Relaxed surfaces of BeFe9Al17 (I4mm)

Miller indices refer to the conventional cell with roughly a = 8.9 Å, c = 8.4 Å. A slab's termination, or an adsorbate's site, needn't be the most stable one. Unless it was free, the lattice is the bulk crystal's, which may come from another functional.

A (001) slab (51 Al, 3 Be and 27 Fe atoms, net moment 13 μB), relaxed in r2SCAN with the first 27 atoms held:
81
Lattice="9.0365 0 0 0 9.0365 0 0 0 25.2058" pbc="T T F"
Al 1.523 1.523 11.283
Al 4.518 1.52 11.33
Al 7.513 1.523 11.283
Al 1.52 4.518 11.33
Al 7.516 4.518 11.33
Al 1.523 7.513 11.283
Al 4.518 7.516 11.33
Al 7.513 7.513 11.283
Fe 4.518 4.518 11.366
Be 0 0 12.516
Fe 2.983 0 12.598
Fe 6.053 0 12.598
Fe 0 2.983 12.598
Fe 2.993 2.993 12.64
Fe 6.044 2.993 12.64
Fe 2.993 6.044 12.64
Fe 6.044 6.044 12.64
Fe 0 6.053 12.598
Al 1.468 1.468 13.921
Al 4.518 1.476 13.923
Al 7.569 1.468 13.921
Al 1.476 4.518 13.923
Al 4.518 4.518 13.851
Al 7.561 4.518 13.923
Al 1.468 7.569 13.921
Al 4.518 7.561 13.923
Al 7.569 7.569 13.921
Al 3.041 3.041 7.043
Al 5.995 3.041 7.043
Al 3.041 5.995 7.043
Al 5.995 5.995 7.043
Al 2.975 0 7.118
Al 6.061 0 7.118
Al 0 2.975 7.118
Al 0 6.061 7.118
Fe 0 0 7.15
Fe 4.518 1.554 8.336
Fe 1.554 4.518 8.336
Fe 7.483 4.518 8.336
Fe 4.518 7.483 8.336
Fe 1.532 1.532 8.403
Fe 7.504 1.532 8.403
Fe 1.532 7.504 8.403
Fe 7.504 7.504 8.403
Be 4.518 4.518 8.456
Al 0 0 9.636
Al 3.043 0 9.701
Al 5.993 0 9.701
Al 0 3.043 9.701
Al 3.058 3.058 9.709
Al 5.978 3.058 9.709
Al 0 5.993 9.701
Al 3.058 5.978 9.709
Al 5.978 5.978 9.709
Al 3.005 0 15.537
Al 6.032 0 15.537
Al 0 3.005 15.537
Al 3.001 3.001 15.504
Al 6.035 3.001 15.504
Al 0 6.032 15.537
Al 3.001 6.035 15.504
Al 6.035 6.035 15.504
Fe 0 0 15.556
Be 4.518 4.518 16.682
Fe 1.525 1.525 16.852
Fe 7.511 1.525 16.852
Fe 4.518 1.555 16.863
Fe 1.555 4.518 16.863
Fe 7.481 4.518 16.863
Fe 1.525 7.511 16.852
Fe 4.518 7.481 16.863
Fe 7.511 7.511 16.852
Al 0 0 18.077
Al 3.019 0 18.108
Al 6.018 0 18.108
Al 0 3.019 18.108
Al 0 6.018 18.108
Al 3.047 3.047 18.15
Al 5.99 3.047 18.15
Al 3.047 5.99 18.15
Al 5.99 5.99 18.15

A (110) slab (34 Al, 2 Be and 18 Fe atoms, net moment 8 μB), relaxed in r2SCAN with the first 18 atoms held:
54
Lattice="7.6534 0 0 -3.0161 7.0341 0 0 0 24.8435" pbc="T T F"
Al 0.728 1.104 11.306
Al 3.389 1.232 11.309
Al 4.79 3.414 11.34
Fe 2.299 3.487 11.302
Al -0.203 3.6 11.309
Al 1.25 5.748 11.34
Fe 5.896 1.166 11.35
Fe -1.252 5.878 11.35
Al 3.913 5.935 11.384
Al 5.195 0.043 13.46
Be 0.049 0.074 13.46
Fe 4.1 2.3 13.46
Al 6.583 2.289 13.46
Al 1.632 2.476 13.46
Fe 3 4.551 13.46
Fe 0.498 4.675 13.46
Al -2.008 4.792 13.46
Al -0.49 6.952 13.46
Al 3.946 5.985 6.94
Al 3.26 1.234 6.959
Al -0.151 3.483 6.959
Al 4.851 3.483 6.982
Al 1.289 5.831 6.982
Fe 5.844 1.161 7.053
Fe -1.236 5.829 7.053
Fe 0.701 1.064 7.241
Be 2.334 3.54 7.192
Fe 4.08 2.381 9.145
Fe 0.581 4.688 9.145
Al 5.11 0.088 9.214
Al 6.6 2.227 9.186
Al 1.606 2.435 9.203
Al -1.933 4.731 9.214
Al 3.07 4.656 9.227
Al -0.554 6.943 9.186
Fe 4.592 6.965 9.231
Al 3.902 5.919 15.512
Al 0.724 1.098 15.596
Al 3.381 1.225 15.617
Fe 5.892 1.163 15.558
Al 4.805 3.423 15.592
Fe 2.309 3.502 15.605
Al -0.206 3.591 15.617
Al 1.252 5.765 15.592
Fe -1.253 5.873 15.558
Fe 4.611 6.994 17.643
Fe 4.039 2.381 17.749
Fe 0.597 4.65 17.749
Al 5.114 0.091 17.811
Al 6.567 2.242 17.831
Al 1.546 2.344 17.817
Al -1.931 4.736 17.811
Al 3.097 4.698 17.783
Al -0.527 6.919 17.831

A (103) slab (68 Al, 4 Be and 36 Fe atoms, net moment 15.1 μB), relaxed in r2SCAN with the first 43 atoms held:
108
Lattice="9.0365 0 0 -4.5182 14.1942 0 0 0 25.5961" pbc="T T F"
Al 1.52 2.193 10.686
Fe 4.518 2.182 10.721
Al 7.516 2.193 10.686
Fe 0 0.35 11.442
Al -3.05 9.901 11.384
Al 0 9.893 11.383
Al 3.05 9.901 11.384
Fe 2.993 0.347 11.484
Fe 6.044 0.347 11.484
Al -1.523 5.067 11.53
Al 1.523 5.067 11.53
Al 4.518 5.056 11.576
Al -3.05 12.705 12.255
Al 0 12.712 12.26
Al 3.05 12.705 12.255
Fe 0 3.282 12.353
Fe 2.993 3.261 12.39
Fe 6.044 3.261 12.39
Al -1.523 7.976 12.434
Al 1.523 7.976 12.434
Al 4.518 7.959 12.478
Al 4.518 1.444 13.094
Al 1.476 1.423 13.162
Al 7.561 1.423 13.162
Fe 2.983 6.131 13.238
Fe 6.053 6.131 13.238
Be 0 6.155 13.16
Al -1.52 10.822 13.368
Al 1.52 10.822 13.368
Fe 4.518 10.811 13.403
Al 1.468 4.336 14.066
Al 4.518 4.328 14.065
Al 7.569 4.336 14.066
Fe 0 8.98 14.124
Fe 2.993 8.976 14.166
Fe 6.044 8.976 14.166
Al -1.523 13.696 14.212
Al 1.523 13.696 14.212
Al 4.518 13.685 14.257
Al -1.468 7.14 14.937
Al 1.468 7.14 14.937
Al 4.518 7.147 14.941
Fe 0 11.911 15.035
Al 0 4.943 7.149
Al 2.943 5.025 7.109
Al 6.093 5.025 7.109
Be 4.518 3.245 7.798
Fe 1.58 3.15 7.912
Fe 7.457 3.15 7.912
Al 2.97 7.771 8.038
Al 6.067 7.771 8.038
Fe 0 7.765 8.077
Al 0 1.319 8.523
Al 3.115 1.344 8.598
Al 5.922 1.344 8.598
Fe 4.518 5.951 8.749
Fe -1.507 5.958 8.867
Fe 1.507 5.958 8.867
Al 0 10.608 8.898
Al -3.006 10.665 8.851
Al 3.006 10.665 8.851
Al 0 4.102 9.597
Al 3.079 4.085 9.601
Al 5.957 4.085 9.601
Fe 4.518 8.9 9.631
Fe -1.524 8.839 9.71
Fe 1.524 8.839 9.71
Al -2.998 13.519 9.664
Al 0 13.514 9.692
Al 2.998 13.519 9.664
Al 0 7.033 10.46
Al 3.051 7.007 10.499
Al 5.985 7.007 10.499
Fe -1.549 11.682 10.539
Fe 1.549 11.682 10.539
Be 4.518 11.684 10.591
Fe -2.998 11.891 15.047
Fe 2.998 11.891 15.047
Al 0 2.365 15.134
Al 2.994 2.379 15.095
Al 6.042 2.379 15.095
Be 4.518 0.589 15.776
Fe 1.554 0.519 15.945
Fe 7.483 0.519 15.945
Al -1.485 10.064 15.91
Al 1.485 10.064 15.91
Al 4.518 10.056 15.888
Fe 0 5.232 16.034
Al 2.974 5.211 16.013
Al 6.063 5.211 16.013
Al -1.467 12.922 16.733
Al 1.467 12.922 16.733
Al 4.518 12.923 16.705
Fe 1.522 3.35 16.795
Fe 7.514 3.35 16.795
Fe 4.518 3.354 16.819
Al 0 8.117 17.082
Al 2.998 8.07 17.076
Al 6.038 8.07 17.076
Al 3.034 1.539 17.596
Al 6.002 1.539 17.596
Al 0 1.559 17.57
Fe -1.444 6.203 17.693
Fe 1.444 6.203 17.693
Fe 4.518 6.189 17.693
Al 0 4.363 18.462
Al 2.972 4.414 18.498
Al 6.064 4.414 18.498

A (101) slab (34 Al, 2 Be and 18 Fe atoms, net moment 6.6 μB), relaxed in r2SCAN with the first 18 atoms held:
54
Lattice="7.6534 0 0 -2.3187 7.2937 0 0 0 24.5603" pbc="T T F"
Al 0.686 5.096 11.128
Al 4.841 0.229 11.18
Al 6.583 2.611 11.18
Al 7.501 0.112 11.328
Fe 2.338 0.18 11.282
Al 1.591 2.547 11.292
Fe 4.076 2.616 11.258
Al 3.389 5.006 11.292
Fe 5.872 5.011 11.282
Be 2.27 3.938 13.232
Fe 0.554 1.497 13.292
Al 3.043 1.553 13.259
Al 4.777 3.923 13.259
Fe 4.076 6.312 13.292
Al -1.07 6.381 13.255
Al 5.706 1.425 13.401
Al -0.207 3.862 13.369
Al 1.591 6.321 13.369
Al 4.202 2.524 6.963
Al -1.555 5.006 6.979
Al 0.093 7.26 6.979
Be 7.617 0.027 7.15
Fe 1.753 2.318 7.172
Al -0.729 2.408 7.162
Al 1.101 4.792 7.157
Fe 3.657 4.921 7.172
Al 2.819 7.259 7.162
Al 0.732 1.26 9.123
Al 2.538 3.741 9.102
Al 4.356 6.214 9.123
Al 3.399 1.205 9.238
Fe 5.916 1.271 9.158
Fe 0.054 3.675 9.215
Al 5.217 3.689 9.238
Fe 1.849 6.129 9.215
Fe -0.685 6.099 9.285
Fe 4.622 0.332 15.32
Al 7.136 0.379 15.317
Fe 6.419 2.788 15.32
Al 1.27 2.873 15.327
Al 2.982 5.213 15.327
Al 2.159 0.371 15.423
Fe 3.958 2.703 15.389
Al 5.635 5.124 15.423
Fe 0.464 5.259 15.381
Al 5.41 1.641 17.315
Fe 2.909 1.826 17.348
Fe 4.476 3.968 17.348
Fe -1.269 6.526 17.318
Al -0.641 4.063 17.408
Al 1.268 6.674 17.408
Al 0.437 1.602 17.666
Al 2.035 4.109 17.663
Al 3.94 6.392 17.666
